Relaxed crystal structures

Hg13Cd2As8Cl12 (P21/c), relaxed in r2SCAN+rVV10:
{"group": "P2_1/c", "cell": {"a": 12.188, "b": 12.185, "c": 12.186, "beta": 89.81}, "sites": [["Hg", "2a", 0, 0, 0], ["Hg", "4e", 0.0327, 0.2001, 0.7836], ["Hg", "4e", 0.2015, 0.7159, 0.4681], ["Hg", "4e", 0.2165, 0.0329, 0.2018], ["Hg", "4e", 0.2831, 0.5321, 0.2012], ["Hg", "4e", 0.2983, 0.2175, 0.467], ["Hg", "4e", 0.4679, 0.7028, 0.7829], ["Cd", "2b", 0.5, 0, 0], ["Cd", "2c", 0, 0, 0.5], ["As", "4e", 0.1629, 0.6624, 0.6634], ["As", "4e", 0.2243, 0.2251, 0.2753], ["As", "4e", 0.2761, 0.7233, 0.2765], ["As", "4e", 0.3383, 0.1622, 0.6612], ["Cl", "4e", 0.0403, 0.2091, 0.5408], ["Cl", "4e", 0.0404, 0.5413, 0.2089], ["Cl", "4e", 0.2117, 0.5407, 0.96], ["Cl", "4e", 0.2914, 0.0406, 0.9601], ["Cl", "4e", 0.4589, 0.0388, 0.2113], ["Cl", "4e", 0.4602, 0.7114, 0.5407]]}

Hg4ZnAs2Cl4 (I-4), relaxed in r2SCAN+rVV10:
{"group": "I-4", "cell": {"a": 8.393, "c": 10.195}, "sites": [["As", "2a", 0, 0, 0], ["As", "2c", 0, 0.5, 0.25], ["Hg", "8g", 0.992, 0.2467, 0.1295], ["Zn", "2b", 0, 0, 0.5], ["Cl", "8g", 0.1193, 0.1901, 0.6265]]}

Hg4ZnAs2I4 (I-4), relaxed in r2SCAN+rVV10:
{"group": "I-4", "cell": {"a": 8.344, "c": 10.788}, "sites": [["As", "2a", 0, 0, 0], ["As", "2c", 0, 0.5, 0.25], ["Hg", "8g", 0.9863, 0.2491, 0.1259], ["Zn", "2b", 0, 0, 0.5], ["I", "8g", 0.0895, 0.2458, 0.6327]]}

Hg4ZnAs2Br4 (I-4), relaxed in r2SCAN+rVV10:
{"group": "I-4", "cell": {"a": 8.335, "c": 10.372}, "sites": [["As", "2a", 0, 0, 0], ["As", "2c", 0, 0.5, 0.25], ["Hg", "8g", 0.9879, 0.2475, 0.1281], ["Zn", "2b", 0, 0, 0.5], ["Br", "8g", 0.1, 0.2195, 0.6309]]}

HgZnAsBr (Pna21), relaxed in r2SCAN:
{"group": "Pna2_1", "cell": {"a": 7.615, "b": 8.982, "c": 6.985}, "sites": [["As", "4a", 0.1321, 0.1639, 0], ["Hg", "4a", 0.0068, 0.0109, 0.2651], ["Zn", "4a", 0.4414, 0.1271, 0.931], ["Br", "4a", 0.5551, 0.89, 0.0579]]}

HgZnAsI (Pna21), relaxed in r2SCAN+rVV10:
{"group": "Pna2_1", "cell": {"a": 7.551, "b": 9.006, "c": 7.138}, "sites": [["As", "4a", 0.1267, 0.1608, 0], ["Hg", "4a", 0.0102, 0.0159, 0.2711], ["Zn", "4a", 0.4364, 0.1329, 0.9247], ["I", "4a", 0.5707, 0.8742, 0.0316]]}

HgCdAsI (Pna21), relaxed in r2SCAN+rVV10:
{"group": "Pna2_1", "cell": {"a": 8.066, "b": 9.234, "c": 7.246}, "sites": [["As", "4a", 0.1227, 0.1509, 0], ["Hg", "4a", 0.0052, 0.0117, 0.2642], ["Cd", "4a", 0.4364, 0.1274, 0.9205], ["I", "4a", 0.5951, 0.8616, 0.0074]]}

Hg3ZnAs2Br2 (Pc), relaxed in r2SCAN:
{"group": "Pn", "cell": {"a": 7.378, "b": 7.809, "c": 9.115, "beta": 92.34}, "sites": [["As", "2a", 0, 0.9091, 0.163], ["As", "2a", -0.0154, 0.3484, 0.3685], ["Hg", "2a", 0.25, 0.7733, 0.0274], ["Hg", "2a", 0.2588, 0.2337, 0.5046], ["Hg", "2a", 0.9892, 0.67, 0.351], ["Zn", "2a", 0.8901, 0.2123, 0.1376], ["Br", "2a", -0.0258, 0.3497, 0.917], ["Br", "2a", 0.0563, 0.8267, 0.6414]]}

Hg2ZnAs2 (P212121), relaxed in r2SCAN+rVV10:
{"group": "P2_12_12_1", "cell": {"a": 6.942, "b": 7.254, "c": 9.726}, "sites": [["Zn", "4a", 0.0222, 0.7805, 0.631], ["As", "4a", 0.1733, 0.4993, 0.7342], ["As", "4a", 0.2349, 0.9267, 0.4597], ["Hg", "4a", 0.2106, 0.2517, 0.5546], ["Hg", "4a", 0.5066, 0.9474, 0.6444]]}

HgZnAsCl (Pna21), relaxed in r2SCAN:
{"group": "Pna2_1", "cell": {"a": 7.638, "b": 8.897, "c": 6.797}, "sites": [["As", "4a", 0.139, 0.1674, 0], ["Hg", "4a", 0.0054, 0.0089, 0.2628], ["Zn", "4a", 0.4467, 0.1224, 0.9302], ["Cl", "4a", 0.5457, 0.9008, 0.0723]]}

HgZnAsBr (Pna21), relaxed in r2SCAN+rVV10:
{"group": "Pna2_1", "cell": {"a": 7.169, "b": 9.198, "c": 7.085}, "sites": [["As", "4a", 0.0764, 0.0748, 0], ["Zn", "4a", 0.0612, 0.128, 0.3328], ["Hg", "4a", 0.347, 0.2314, 0.9216], ["Br", "4a", 0.3973, 0.149, 0.4569]]}

HgGaAsCl2 (Fddd), relaxed in r2SCAN:
{"group": "Fddd", "origin": 1, "cell": {"a": 14.484, "b": 6.457, "c": 23.745}, "sites": [["As", "16g", 0, 0, 0.1897], ["Hg", "16c", 0.125, 0.125, 0.125], ["Ga", "16e", 0.3281, 0, 0], ["Cl", "32h", 0.4124, 0.7937, 0.0537]]}

HgGaAsBr2 (Fddd), relaxed in r2SCAN+rVV10:
{"group": "Fddd", "origin": 1, "cell": {"a": 14.293, "b": 6.567, "c": 24.248}, "sites": [["As", "16g", 0, 0, 0.1899], ["Hg", "16c", 0.125, 0.125, 0.125], ["Ga", "16e", 0.3243, 0, 0], ["Br", "32h", 0.4151, 0.7797, 0.056]]}
